Relaxed structures from a DFT study of Al substituting for Ru at the coincidence interface of RuAl(110) with Ti-terminated TiN(111)

They can include metastable forms and reference structures, such as a clean host or a free molecule. Learned potentials proposed many of the starting structures, and made any amorphous part.

A periodic cell (Al79N63Ru77Ti84), relaxed in r2SCAN with the first 68 atoms held:
303
Lattice="-2.9827 8.4365 0 -17.8964 -4.2182 0 0.049 0.2962 22.4024" pbc="T T T"
N -12.57 -0.913 18.349
N -15.535 -0.338 18.343
N -14.607 4.693 18.337
N -14.542 -3.151 18.364
N -17.485 -2.55 18.403
N -9.612 -1.518 18.416
N -18.515 0.248 18.357
N -7.617 0.705 18.439
N -10.617 1.309 18.4
N -13.598 1.882 18.378
N -16.556 2.457 18.387
N -19.497 3.048 18.406
N -8.658 3.514 18.415
N -11.647 4.104 18.364
N -3.623 5.074 18.389
N -6.622 5.694 18.447
N -4.571 7.875 18.431
N -4.587 0.071 18.464
N -2.596 2.283 18.455
N -5.631 2.909 18.454
N -9.627 6.313 18.472
Ti -12.896 -2.577 19.523
Ti -15.791 -1.997 19.533
Ti -11.995 2.434 19.497
Ti -0.883 2.808 19.515
Ti -14.958 3.036 19.514
Ti -12.997 5.222 19.54
Ti -4.922 6.165 19.546
Ti -7.98 -0.923 19.558
Ti -10.929 -0.317 19.562
Ti -13.887 0.222 19.587
Ti -2.849 0.608 19.623
Ti -16.855 0.752 19.596
Ti -5.904 1.201 19.615
Ti -8.972 1.828 19.593
Ti -3.946 3.429 19.582
Ti -17.883 3.623 19.553
Ti -7.011 4.033 19.61
Ti -10.038 4.619 19.611
Ti -1.94 5.539 19.564
Ti -7.95 6.827 19.589
Ti -2.895 8.449 19.572
Ru -15.34 4.634 21.64
Ru -18.453 4.808 21.649
Ru -12.335 0.42 21.672
Ru -9.36 0.365 21.673
Ru -15.378 0.53 21.69
Ru -18.414 0.641 21.697
Ru -0.652 0.641 21.748
Ru -12.19 4.625 21.726
Ru -3.452 4.836 21.716
Ru -6.486 0.363 21.788
Ru -9.165 4.659 21.817
Ru -6.302 4.822 21.774
Al -10.859 -1.746 21.929
Al -13.932 -1.593 21.899
Al -17.003 -1.483 21.92
Ru -3.638 0.549 21.852
Al -13.752 2.548 21.922
Al -10.732 2.527 21.921
Al -16.845 2.63 21.941
Al -7.798 2.546 21.99
Al -4.996 2.647 22.024
Al -2.088 2.718 21.974
Al -19.919 2.755 21.967
Al -10.791 6.669 22.092
Al -4.99 6.977 22.1
Al -7.888 6.814 22.215
Al -16.955 -3.952 1.533
Ru -15.445 -1.879 1.531
Ru -12.421 -1.935 1.523
Al -16.933 0.246 1.51
Al -13.907 0.187 1.494
Al -10.904 0.155 1.508
Ru -15.395 2.306 1.534
Ru -12.377 2.271 1.547
Al -16.915 4.435 1.485
Al -13.883 4.38 1.5
Al -2.029 4.485 1.545
Ru -9.425 -1.961 1.6
Ru -18.442 -1.839 1.585
Al -7.953 0.175 1.602
Al -2.043 0.27 1.625
Ru -9.411 2.278 1.598
Ru -6.46 2.313 1.645
Ru -18.424 2.361 1.552
Ru -3.509 2.357 1.633
Al -10.879 4.366 1.596
Al -4.964 4.454 1.626
Ru -3.508 6.601 1.632
Al -5.014 0.221 1.677
Al -7.899 4.405 1.662
Ru -9.438 6.494 1.734
Ru -6.462 6.567 1.734
Al -13.917 -1.905 3.643
Ru -18.416 0.221 3.649
Ru -15.418 0.205 3.609
Ru -12.41 0.191 3.613
Al -16.913 2.322 3.639
Al -13.894 2.303 3.631
Ru -18.4 4.443 3.625
Ru -15.404 4.418 3.609
Al -16.917 -1.889 3.681
Al -10.929 -1.915 3.679
Ru -9.437 0.195 3.674
Ru -6.47 0.206 3.748
Ru -0.508 0.236 3.694
Al -19.89 2.34 3.701
Al -10.917 2.305 3.701
Al -2.005 2.333 3.745
Ru -12.419 4.408 3.659
Ru -9.434 4.415 3.734
Ru -3.479 4.446 3.714
Ru -3.492 0.228 3.753
Al -7.949 2.313 3.76
Al -4.974 2.329 3.782
Ru -6.454 4.432 3.753
Al -10.947 6.526 3.776
Al -7.951 6.54 3.835
Al -4.974 6.553 3.786
Al -16.919 0.202 5.718
Al -13.917 0.198 5.678
Al -10.923 0.222 5.735
Ru -15.391 2.314 5.706
Al -16.895 4.419 5.719
Al -13.917 4.437 5.739
Ru -18.386 -1.906 5.829
Ru -15.403 -1.917 5.758
Ru -12.413 -1.898 5.759
Ru -9.448 -1.882 5.833
Al -7.962 0.226 5.829
Al -1.979 0.213 5.838
Ru -18.393 2.309 5.768
Ru -12.433 2.332 5.768
Ru -9.448 2.343 5.846
Al -19.873 4.418 5.773
Al -10.951 4.442 5.804
Al -1.972 4.417 5.813
Ru -3.488 6.525 5.82
Al -4.969 0.219 5.872
Ru -6.47 2.329 5.893
Ru -3.473 2.316 5.886
Al -7.96 4.444 5.861
Al -4.969 4.421 5.856
Ru -6.456 6.543 5.902
Ru -9.459 6.555 5.896
Al -16.832 2.304 7.731
Al -13.871 -1.911 7.822
Ru -15.414 0.168 7.784
Ru -12.436 0.254 7.783
Al -19.91 2.282 7.825
Al -13.98 2.329 7.827
Al -16.855 -1.964 7.884
Al -10.93 -1.856 7.901
Ru -0.452 0.161 7.933
Ru -9.463 0.279 7.913
Al -11.001 2.381 7.909
Ru -18.356 4.357 7.906
Ru -15.407 4.431 7.856
Ru -12.464 4.463 7.904
Ru -18.357 0.23 7.983
Ru -6.475 0.245 7.982
Ru -3.445 0.19 7.99
Al -4.966 2.313 8.019
Al -1.936 2.279 7.979
Al -7.99 2.374 8.01
Ru -6.473 4.447 7.981
Ru -3.452 4.396 7.959
Ru -9.496 4.475 7.959
Al -4.929 6.508 7.994
Al -10.97 6.59 8
Al -7.966 6.559 8.013
Al -13.943 0.213 9.699
Al -11.04 0.386 9.82
Al -16.719 -0.084 9.865
Al -19.787 4.401 9.932
Al -16.743 4.451 9.896
Al -14.008 4.514 9.911
Al -1.824 0.085 10.008
Al -4.938 0.178 10.014
Al -7.98 0.363 9.986
Al -18.33 2.103 10.012
Al -2.007 4.187 9.995
Al -4.96 4.425 9.978
Al -11.112 4.512 9.99
Al -8.077 4.495 9.99
Ru -15.167 -2.011 10.07
Ru -12.336 -1.748 10.125
Ru -15.7 2.194 10.132
Ru -12.735 2.374 10.105
Ru -18.226 -2.004 10.174
Ru -9.473 -1.748 10.239
Ru -9.664 2.422 10.189
Ru -3.271 6.412 10.212
Ru -6.419 6.514 10.219
Ru -9.486 6.616 10.24
Ru -3.429 2.185 10.272
Ru -6.49 2.421 10.274
Ti -12.955 -2.574 12.306
Ti -16.01 -1.984 12.297
Ti -13.894 0.229 12.323
Ti -11.811 2.436 12.3
Ti -14.842 3.021 12.293
Ti -17.886 3.652 12.345
Ti -12.874 5.226 12.32
Ti -4.979 6.305 12.32
Ti -7.949 6.827 12.33
Ti -7.926 -1.067 12.351
Ti -10.875 -0.456 12.356
Ti -3.057 0.612 12.383
Ti -16.929 0.886 12.382
Ti -5.953 1.193 12.392
Ti -8.841 1.833 12.374
Ti -1.041 2.838 12.376
Ti -3.963 3.422 12.372
Ti -6.874 4.017 12.398
Ti -9.847 4.62 12.415
Ti -2.013 5.714 12.404
Ti -3.056 8.476 12.418
N -12.213 0.743 13.44
N -16.259 -3.656 13.469
N -11.241 -2.084 13.477
N -14.271 -1.447 13.455
N -17.262 -0.818 13.501
N -9.242 0.136 13.496
N -1.374 1.168 13.527
N -15.228 1.362 13.465
N -18.217 1.988 13.515
N -10.195 2.951 13.546
N -13.192 3.542 13.492
N -2.351 4.005 13.528
N -16.218 4.153 13.455
N -5.283 4.598 13.532
N -8.24 5.17 13.535
N -11.223 5.745 13.512
N -6.283 -0.473 13.563
N -4.311 1.765 13.559
N -7.231 2.36 13.574
N -3.32 6.804 13.564
N -6.298 7.386 13.573
Ti -14.588 -3.128 14.649
Ti -17.56 -2.523 14.697
Ti -9.575 -1.545 14.7
Ti -12.573 -0.927 14.677
Ti -15.569 -0.319 14.676
Ti -18.568 0.313 14.715
Ti -7.613 0.674 14.742
Ti -10.569 1.276 14.689
Ti -13.546 1.863 14.653
Ti -2.644 2.295 14.73
Ti -16.548 2.493 14.675
Ti -19.52 3.112 14.707
Ti -11.57 4.092 14.723
Ti -14.574 4.699 14.672
Ti -3.652 5.128 14.731
Ti -6.619 5.705 14.726
Ti -9.579 6.294 14.731
Ti -4.643 0.081 14.771
Ti -5.612 2.891 14.763
Ti -8.575 3.497 14.763
Ti -4.631 7.928 14.755
N -12.907 -2.604 15.909
N -15.883 -2.003 15.926
N -10.922 -0.39 15.933
N -13.903 0.209 15.91
N -16.881 0.811 15.932
N -11.914 2.414 15.93
N -14.898 3.014 15.913
N -17.874 3.626 15.933
N -12.913 5.233 15.933
N -7.935 -0.991 15.979
N -2.972 0.622 15.996
N -5.95 1.222 16.007
N -8.929 1.819 15.976
N -0.977 2.823 15.96
N -3.967 3.428 15.988
N -6.946 4.041 16
N -9.928 4.64 15.979
N -1.972 5.639 15.964
N -4.961 6.248 15.992
N -7.936 6.847 16.005
N -2.964 8.45 15.964
Ti -14.212 -1.465 17.148
Ti -13.266 3.558 17.149
Ti -11.241 -2.057 17.17
Ti -17.206 -0.875 17.171
Ti -6.283 -0.451 17.24
Ti -9.283 0.164 17.213
Ti -12.262 0.76 17.181
Ti -1.292 1.14 17.232
Ti -15.223 1.347 17.189
Ti -18.197 1.922 17.203
Ti -7.273 2.355 17.24
Ti -10.274 2.962 17.19
Ti -2.314 3.941 17.213
Ti -16.23 4.163 17.158
Ti -5.305 4.564 17.239
Ti -19.194 4.759 17.195
Ti -11.268 5.78 17.223
Ti -3.268 6.755 17.216
Ti -6.265 7.376 17.247
Ti -4.27 1.753 17.273
Ti -8.297 5.193 17.257

A periodic cell (Al79N63Ru77Ti84), relaxed in r2SCAN with the first 68 atoms held:
303
Lattice="-2.9827 8.4365 0 -17.8964 -4.2182 0 0.049 0.2962 22.4024" pbc="T T T"
N -12.57 -0.913 18.349
N -15.535 -0.338 18.343
N -14.607 4.693 18.337
N -14.542 -3.151 18.364
N -17.485 -2.55 18.403
N -9.612 -1.518 18.416
N -18.515 0.248 18.357
N -7.617 0.705 18.439
N -10.617 1.309 18.4
N -13.598 1.882 18.378
N -16.556 2.457 18.387
N -19.497 3.048 18.406
N -8.658 3.514 18.415
N -11.647 4.104 18.364
N -3.623 5.074 18.389
N -6.622 5.694 18.447
N -4.571 7.875 18.431
N -4.587 0.071 18.464
N -2.596 2.283 18.455
N -5.631 2.909 18.454
N -9.627 6.313 18.472
Ti -12.896 -2.577 19.523
Ti -15.791 -1.997 19.533
Ti -11.995 2.434 19.497
Ti -0.883 2.808 19.515
Ti -14.958 3.036 19.514
Ti -12.997 5.222 19.54
Ti -4.922 6.165 19.546
Ti -7.98 -0.923 19.558
Ti -10.929 -0.317 19.562
Ti -13.887 0.222 19.587
Ti -2.849 0.608 19.623
Ti -16.855 0.752 19.596
Ti -5.904 1.201 19.615
Ti -8.972 1.828 19.593
Ti -3.946 3.429 19.582
Ti -17.883 3.623 19.553
Ti -7.011 4.033 19.61
Ti -10.038 4.619 19.611
Ti -1.94 5.539 19.564
Ti -7.95 6.827 19.589
Ti -2.895 8.449 19.572
Ru -15.34 4.634 21.64
Ru -18.453 4.808 21.649
Ru -12.335 0.42 21.672
Ru -9.36 0.365 21.673
Ru -15.378 0.53 21.69
Ru -18.414 0.641 21.697
Ru -0.652 0.641 21.748
Ru -12.19 4.625 21.726
Ru -3.452 4.836 21.716
Ru -6.486 0.363 21.788
Ru -9.165 4.659 21.817
Ru -6.302 4.822 21.774
Al -10.859 -1.746 21.929
Al -13.932 -1.593 21.899
Al -17.003 -1.483 21.92
Ru -3.638 0.549 21.852
Al -13.752 2.548 21.922
Al -10.732 2.527 21.921
Al -16.845 2.63 21.941
Al -7.798 2.546 21.99
Al -4.996 2.647 22.024
Al -2.088 2.718 21.974
Al -19.919 2.755 21.967
Al -10.791 6.669 22.092
Al -4.99 6.977 22.1
Al -7.888 6.814 22.215
Al -16.956 -3.954 1.532
Ru -15.451 -1.881 1.527
Ru -12.425 -1.935 1.52
Al -16.935 0.245 1.506
Al -13.908 0.186 1.494
Al -10.907 0.155 1.513
Ru -15.398 2.306 1.539
Al -16.919 4.433 1.485
Al -13.888 4.379 1.501
Al -2.031 4.482 1.544
Ru -9.428 -1.963 1.594
Ru -18.443 -1.842 1.586
Al -7.955 0.172 1.604
Al -2.044 0.267 1.623
Ru -12.384 2.269 1.553
Ru -9.414 2.275 1.597
Ru -6.462 2.308 1.645
Ru -18.426 2.36 1.558
Ru -3.51 2.353 1.633
Al -10.881 4.363 1.598
Al -4.965 4.45 1.622
Ru -3.508 6.598 1.637
Al -5.016 0.216 1.681
Al -7.901 4.402 1.663
Ru -9.438 6.49 1.728
Ru -6.456 6.564 1.734
Al -13.938 -1.905 3.62
Ru -18.417 0.22 3.645
Ru -15.425 0.208 3.607
Ru -12.418 0.196 3.619
Ru -18.408 4.433 3.628
Ru -15.416 4.415 3.61
Al -16.92 -1.894 3.677
Al -10.935 -1.917 3.663
Ru -9.44 0.194 3.678
Ru -0.509 0.228 3.695
Al -19.894 2.331 3.72
Al -16.918 2.319 3.657
Al -13.917 2.304 3.657
Al -10.922 2.302 3.708
Al -2.006 2.329 3.74
Ru -12.428 4.399 3.657
Ru -9.436 4.406 3.732
Ru -3.486 4.441 3.71
Ru -6.477 0.202 3.752
Ru -3.488 0.223 3.755
Al -7.951 2.308 3.764
Al -4.979 2.32 3.782
Ru -6.45 4.426 3.75
Al -10.951 6.517 3.758
Al -7.94 6.534 3.815
Al -4.963 6.547 3.808
Ru -12.454 -1.901 5.715
Al -16.918 0.191 5.709
Al -13.93 0.213 5.681
Al -10.923 0.212 5.748
Al -16.911 4.41 5.724
Al -13.933 4.428 5.737
Ru -18.39 -1.927 5.821
Ru -15.409 -1.918 5.753
Ru -9.456 -1.898 5.801
Al -1.981 0.194 5.842
Ru -18.4 2.294 5.801
Ru -15.433 2.311 5.756
Ru -12.441 2.33 5.778
Al -19.876 4.41 5.773
Al -10.954 4.433 5.803
Al -1.985 4.406 5.791
Al -7.978 0.215 5.852
Al -4.97 0.215 5.87
Ru -9.453 2.323 5.854
Ru -6.472 2.318 5.898
Ru -3.474 2.305 5.88
Al -7.964 4.426 5.853
Al -4.969 4.417 5.854
Ru -9.437 6.548 5.85
Ru -6.46 6.532 5.902
Ru -3.463 6.517 5.866
Al -13.873 -1.91 7.821
Al -11.011 -1.886 7.754
Ru -15.42 0.166 7.782
Ru -12.444 0.25 7.789
Al -13.985 2.331 7.837
Al -16.844 -1.968 7.892
Ru -18.372 0.135 7.883
Ru -0.452 0.147 7.932
Al -16.919 2.276 7.886
Al -10.99 2.374 7.902
Ru -18.366 4.388 7.876
Ru -15.423 4.427 7.857
Ru -3.451 4.384 7.946
Ru -12.472 4.486 7.932
Al -10.913 6.566 7.857
Ru -9.481 0.18 8.022
Ru -6.475 0.235 7.992
Ru -3.459 0.181 7.989
Al -19.849 2.259 7.968
Al -8.002 2.345 8.003
Al -4.959 2.311 8.018
Al -1.944 2.252 7.984
Ru -6.488 4.437 7.975
Ru -9.496 4.462 7.958
Al -4.951 6.501 7.999
Al -7.989 6.553 8.008
Al -13.933 0.219 9.703
Al -16.83 0.038 9.826
Al -11.151 0.506 9.87
Al -19.732 4.319 9.941
Al -1.92 4.282 9.95
Al -16.845 4.361 9.884
Al -14.106 4.422 9.924
Al -1.851 0.091 9.996
Al -4.938 0.198 10.022
Al -7.877 0.457 10.038
Al -11.05 4.426 9.977
Al -4.965 4.443 9.963
Al -8.102 4.504 9.998
Ru -15.134 -1.956 10.079
Ru -12.169 -1.753 10.122
Al -9.508 -1.652 10.053
Ru -15.543 2.194 10.143
Ru -12.698 2.428 10.1
Ru -18.176 -2.043 10.172
Ru -18.387 2.189 10.199
Ru -9.608 2.386 10.188
Ru -3.427 6.411 10.214
Ru -6.491 6.513 10.22
Ru -9.639 6.624 10.236
Ru -3.379 2.232 10.268
Ru -6.445 2.47 10.278
Ti -12.95 -2.585 12.29
Ti -16 -1.984 12.293
Ti -13.901 0.24 12.325
Ti -11.803 2.433 12.312
Ti -1.043 2.828 12.344
Ti -14.836 3.018 12.312
Ti -17.892 3.634 12.332
Ti -12.887 5.206 12.339
Ti -4.982 6.307 12.323
Ti -7.94 6.823 12.329
Ti -7.883 -1.041 12.408
Ti -10.874 -0.444 12.391
Ti -3.066 0.619 12.379
Ti -16.923 0.894 12.369
Ti -5.952 1.21 12.396
Ti -8.839 1.822 12.398
Ti -3.954 3.436 12.36
Ti -6.879 4.022 12.398
Ti -9.846 4.623 12.425
Ti -2.001 5.737 12.35
Ti -3.059 8.47 12.399
N -12.208 0.739 13.449
N -16.26 -3.659 13.458
N -11.238 -2.084 13.483
N -14.264 -1.45 13.451
N -17.267 -0.816 13.487
N -9.242 0.134 13.522
N -1.371 1.171 13.511
N -15.221 1.365 13.475
N -18.216 1.985 13.526
N -13.182 3.547 13.497
N -2.34 4.01 13.507
N -16.207 4.155 13.459
N -5.281 4.601 13.527
N -8.239 5.173 13.54
N -11.231 5.748 13.51
N -6.282 -0.464 13.57
N -4.311 1.772 13.553
N -7.228 2.367 13.581
N -10.193 2.954 13.551
N -3.325 6.81 13.557
N -6.308 7.393 13.569
Ti -14.59 -3.131 14.642
Ti -17.564 -2.518 14.685
Ti -9.571 -1.548 14.717
Ti -12.573 -0.933 14.67
Ti -15.573 -0.32 14.669
Ti -18.57 0.304 14.703
Ti -10.566 1.281 14.701
Ti -13.541 1.866 14.659
Ti -2.644 2.299 14.721
Ti -16.535 2.495 14.68
Ti -19.527 3.118 14.706
Ti -11.566 4.101 14.722
Ti -14.568 4.704 14.671
Ti -3.638 5.136 14.717
Ti -6.619 5.711 14.727
Ti -9.58 6.29 14.732
Ti -4.634 7.933 14.747
Ti -4.645 0.084 14.772
Ti -7.614 0.683 14.756
Ti -5.606 2.898 14.761
Ti -8.572 3.502 14.769
N -12.909 -2.605 15.91
N -15.884 -2.003 15.923
N -10.922 -0.392 15.937
N -13.902 0.208 15.909
N -16.881 0.809 15.927
N -11.913 2.415 15.936
N -14.895 3.014 15.916
N -17.874 3.627 15.931
N -12.911 5.235 15.937
N -7.934 -0.991 15.984
N -2.972 0.624 15.993
N -5.947 1.227 16.01
N -8.929 1.824 15.984
N -0.977 2.824 15.955
N -3.963 3.432 15.983
N -6.943 4.044 16.001
N -9.925 4.641 15.985
N -1.971 5.639 15.957
N -4.958 6.25 15.987
N -7.936 6.849 16.007
N -2.966 8.453 15.959
Ti -14.215 -1.465 17.147
Ti -13.266 3.557 17.149
Ti -11.242 -2.057 17.175
Ti -17.206 -0.875 17.167
Ti -6.281 -0.45 17.242
Ti -9.282 0.165 17.22
Ti -12.262 0.758 17.183
Ti -1.291 1.141 17.228
Ti -15.223 1.346 17.191
Ti -18.198 1.923 17.198
Ti -7.271 2.357 17.243
Ti -10.273 2.963 17.194
Ti -2.313 3.941 17.208
Ti -16.232 4.162 17.158
Ti -5.303 4.565 17.237
Ti -19.194 4.759 17.192
Ti -11.267 5.78 17.227
Ti -3.269 6.755 17.213
Ti -6.263 7.379 17.249
Ti -4.268 1.754 17.272
Ti -8.294 5.194 17.26

A periodic cell (Al79N63Ru77Ti84), relaxed in r2SCAN with the first 68 atoms held:
303
Lattice="-2.9827 8.4365 0 -17.8964 -4.2182 0 0.049 0.2962 22.4024" pbc="T T T"
N -12.57 -0.913 18.349
N -15.535 -0.338 18.343
N -14.607 4.693 18.337
N -14.542 -3.151 18.364
N -17.485 -2.55 18.403
N -9.612 -1.518 18.416
N -18.515 0.248 18.357
N -7.617 0.705 18.439
N -10.617 1.309 18.4
N -13.598 1.882 18.378
N -16.556 2.457 18.387
N -19.497 3.048 18.406
N -8.658 3.514 18.415
N -11.647 4.104 18.364
N -3.623 5.074 18.389
N -6.622 5.694 18.447
N -4.571 7.875 18.431
N -4.587 0.071 18.464
N -2.596 2.283 18.455
N -5.631 2.909 18.454
N -9.627 6.313 18.472
Ti -12.896 -2.577 19.523
Ti -15.791 -1.997 19.533
Ti -11.995 2.434 19.497
Ti -0.883 2.808 19.515
Ti -14.958 3.036 19.514
Ti -12.997 5.222 19.54
Ti -4.922 6.165 19.546
Ti -7.98 -0.923 19.558
Ti -10.929 -0.317 19.562
Ti -13.887 0.222 19.587
Ti -2.849 0.608 19.623
Ti -16.855 0.752 19.596
Ti -5.904 1.201 19.615
Ti -8.972 1.828 19.593
Ti -3.946 3.429 19.582
Ti -17.883 3.623 19.553
Ti -7.011 4.033 19.61
Ti -10.038 4.619 19.611
Ti -1.94 5.539 19.564
Ti -7.95 6.827 19.589
Ti -2.895 8.449 19.572
Ru -15.34 4.634 21.64
Ru -18.453 4.808 21.649
Ru -12.335 0.42 21.672
Ru -9.36 0.365 21.673
Ru -15.378 0.53 21.69
Ru -18.414 0.641 21.697
Ru -0.652 0.641 21.748
Ru -12.19 4.625 21.726
Ru -3.452 4.836 21.716
Ru -6.486 0.363 21.788
Ru -9.165 4.659 21.817
Ru -6.302 4.822 21.774
Al -10.859 -1.746 21.929
Al -13.932 -1.593 21.899
Al -17.003 -1.483 21.92
Ru -3.638 0.549 21.852
Al -13.752 2.548 21.922
Al -10.732 2.527 21.921
Al -16.845 2.63 21.941
Al -7.798 2.546 21.99
Al -4.996 2.647 22.024
Al -2.088 2.718 21.974
Al -19.919 2.755 21.967
Al -10.791 6.669 22.092
Al -4.99 6.977 22.1
Al -7.888 6.814 22.215
Al -16.957 -3.937 1.529
Ru -15.448 -1.864 1.531
Ru -12.424 -1.919 1.524
Al -13.908 0.2 1.49
Al -10.908 0.171 1.51
Al -16.937 0.259 1.506
Ru -15.395 2.323 1.533
Al -16.917 4.449 1.485
Al -13.887 4.395 1.502
Al -2.035 4.498 1.545
Ru -9.43 -1.946 1.6
Ru -18.446 -1.825 1.582
Al -7.96 0.19 1.601
Al -2.051 0.284 1.622
Ru -12.385 2.287 1.555
Ru -9.416 2.294 1.6
Ru -6.466 2.329 1.645
Ru -18.427 2.376 1.553
Ru -3.515 2.372 1.629
Al -10.887 4.38 1.601
Al -4.971 4.468 1.624
Ru -3.512 6.616 1.63
Al -5.019 0.235 1.678
Al -7.905 4.421 1.667
Ru -9.446 6.51 1.73
Ru -6.465 6.583 1.735
Al -13.924 -1.875 3.641
Ru -15.421 0.235 3.602
Ru -12.421 0.224 3.615
Ru -18.422 0.251 3.643
Al -16.903 2.35 3.63
Ru -18.405 4.468 3.623
Ru -15.409 4.45 3.612
Al -16.923 -1.861 3.675
Al -10.936 -1.883 3.68
Ru -9.444 0.223 3.677
Ru -6.486 0.234 3.745
Ru -0.515 0.265 3.685
Al -13.917 2.336 3.654
Al -10.928 2.334 3.706
Al -19.902 2.365 3.702
Al -2.015 2.362 3.739
Ru -12.431 4.434 3.667
Ru -9.447 4.44 3.738
Ru -3.495 4.471 3.709
Ru -3.499 0.258 3.753
Al -7.957 2.343 3.765
Al -4.985 2.355 3.782
Ru -6.46 4.46 3.756
Al -10.959 6.552 3.779
Al -7.974 6.568 3.817
Al -4.971 6.583 3.788
Al -16.921 0.23 5.701
Al -13.933 0.251 5.677
Al -10.936 0.264 5.736
Ru -18.372 2.348 5.744
Ru -15.432 2.36 5.748
Al -16.899 4.473 5.718
Ru -18.401 -1.879 5.815
Ru -15.411 -1.871 5.751
Ru -12.424 -1.848 5.762
Ru -9.466 -1.842 5.838
Al -1.987 0.245 5.836
Al -7.97 0.266 5.838
Ru -12.448 2.376 5.778
Ru -9.464 2.38 5.849
Al -19.885 4.455 5.762
Al -13.935 4.476 5.752
Al -10.966 4.483 5.814
Al -2 4.461 5.792
Ru -3.48 6.568 5.835
Al -4.993 0.264 5.862
Ru -6.478 2.374 5.899
Ru -3.487 2.362 5.885
Al -7.975 4.477 5.863
Al -4.971 4.469 5.871
Ru -9.473 6.592 5.895
Ru -6.493 6.581 5.863
Al -13.885 -1.837 7.824
Ru -15.434 0.249 7.773
Ru -12.45 0.316 7.784
Al -19.786 2.342 7.796
Al -13.997 2.401 7.844
Al -16.865 -1.895 7.87
Al -10.956 -1.811 7.916
Ru -18.391 0.205 7.876
Ru -9.487 0.318 7.916
Al -16.939 2.351 7.866
Al -11.009 2.438 7.921
Ru -18.369 4.462 7.856
Ru -15.432 4.489 7.864
Ru -12.482 4.52 7.919
Al -5.032 6.57 7.883
Ru -3.476 0.248 7.968
Ru -0.461 0.164 7.972
Ru -6.48 0.292 7.992
Al -1.965 2.323 7.968
Al -8.005 2.411 8.009
Al -4.967 2.385 8.023
Ru -9.505 4.524 7.965
Ru -6.492 4.492 7.991
Ru -3.461 4.527 8.036
Al -10.982 6.64 8.001
Al -7.974 6.605 8.009
Al -13.964 0.331 9.699
Al -16.874 0.139 9.794
Al -11.058 0.441 9.837
Al -19.648 4.54 9.925
Al -16.855 4.489 9.884
Al -14.067 4.566 9.931
Al -4.902 0.247 10.024
Al -1.948 0.253 9.963
Al -8.012 0.38 9.983
Al -1.848 4.255 9.985
Al -5.042 4.396 10.02
Al -8.082 4.543 10.002
Al -11.107 4.569 9.996
Al -3.383 6.501 10.045
Ru -15.204 -1.823 10.052
Ru -12.383 -1.68 10.137
Ru -15.633 2.295 10.135
Ru -12.712 2.457 10.112
Ru -18.196 -1.984 10.157
Ru -9.496 -1.714 10.244
Ru -18.592 2.299 10.179
Ru -9.654 2.469 10.194
Ru -6.382 6.557 10.221
Ru -9.483 6.675 10.231
Ru -3.414 2.329 10.261
Ru -6.531 2.417 10.277
Ti -12.938 -2.595 12.297
Ti -15.992 -1.995 12.296
Ti -7.926 -1.07 12.346
Ti -13.879 0.216 12.325
Ti -11.802 2.432 12.305
Ti -14.83 3.013 12.301
Ti -17.883 3.614 12.329
Ti -12.862 5.215 12.324
Ti -7.946 6.824 12.316
Ti -10.871 -0.469 12.353
Ti -3.049 0.599 12.402
Ti -16.923 0.868 12.36
Ti -5.959 1.181 12.395
Ti -8.842 1.826 12.376
Ti -1.049 2.81 12.358
Ti -3.961 3.413 12.405
Ti -6.882 4.006 12.401
Ti -9.839 4.613 12.422
Ti -1.992 5.675 12.413
Ti -4.986 6.27 12.376
Ti -3.027 8.433 12.368
N -12.208 0.735 13.44
N -11.234 -2.094 13.476
N -14.259 -1.463 13.451
N -17.259 -0.84 13.484
N -9.24 0.129 13.5
N -1.352 1.146 13.506
N -15.216 1.348 13.459
N -18.217 1.962 13.52
N -13.181 3.535 13.5
N -2.335 3.977 13.544
N -16.205 4.135 13.463
N -19.23 4.756 13.455
N -8.238 5.167 13.54
N -11.219 5.741 13.512
N -3.309 6.782 13.547
N -6.28 -0.479 13.565
N -4.313 1.751 13.563
N -7.233 2.354 13.581
N -10.191 2.946 13.55
N -5.29 4.58 13.555
N -6.292 7.377 13.571
Ti -14.58 -3.141 14.648
Ti -17.557 -2.54 14.684
Ti -9.571 -1.552 14.699
Ti -12.571 -0.937 14.673
Ti -15.567 -0.33 14.669
Ti -18.557 0.279 14.714
Ti -7.615 0.668 14.744
Ti -10.57 1.269 14.691
Ti -13.54 1.857 14.657
Ti -2.634 2.278 14.731
Ti -16.535 2.476 14.674
Ti -19.527 3.098 14.703
Ti -11.564 4.089 14.726
Ti -14.566 4.691 14.677
Ti -3.641 5.12 14.741
Ti -6.62 5.701 14.732
Ti -9.578 6.291 14.73
Ti -4.61 7.912 14.738
Ti -4.635 0.07 14.778
Ti -5.608 2.882 14.764
Ti -8.575 3.49 14.768
N -12.905 -2.611 15.907
N -15.881 -2.012 15.92
N -10.92 -0.395 15.934
N -13.901 0.202 15.909
N -16.877 0.799 15.928
N -11.912 2.41 15.933
N -14.895 3.008 15.913
N -17.872 3.617 15.93
N -12.909 5.231 15.936
N -7.932 -0.995 15.98
N -2.966 0.61 15.995
N -5.948 1.217 16.009
N -8.928 1.815 15.978
N -0.97 2.809 15.958
N -3.961 3.419 15.99
N -6.944 4.035 16.003
N -9.925 4.638 15.981
N -1.966 5.629 15.963
N -4.955 6.242 15.994
N -7.935 6.842 16.009
N -2.958 8.441 15.959
Ti -14.212 -1.469 17.144
Ti -13.265 3.555 17.149
Ti -11.241 -2.059 17.17
Ti -17.202 -0.881 17.169
Ti -6.28 -0.454 17.24
Ti -9.281 0.163 17.213
Ti -12.261 0.757 17.183
Ti -1.289 1.134 17.228
Ti -15.222 1.343 17.189
Ti -18.196 1.919 17.2
Ti -7.273 2.353 17.245
Ti -10.273 2.96 17.19
Ti -2.311 3.937 17.213
Ti -16.23 4.158 17.157
Ti -5.305 4.561 17.242
Ti -19.192 4.755 17.193
Ti -11.268 5.779 17.223
Ti -3.268 6.753 17.219
Ti -6.262 7.374 17.248
Ti -4.268 1.752 17.275
Ti -8.297 5.192 17.26
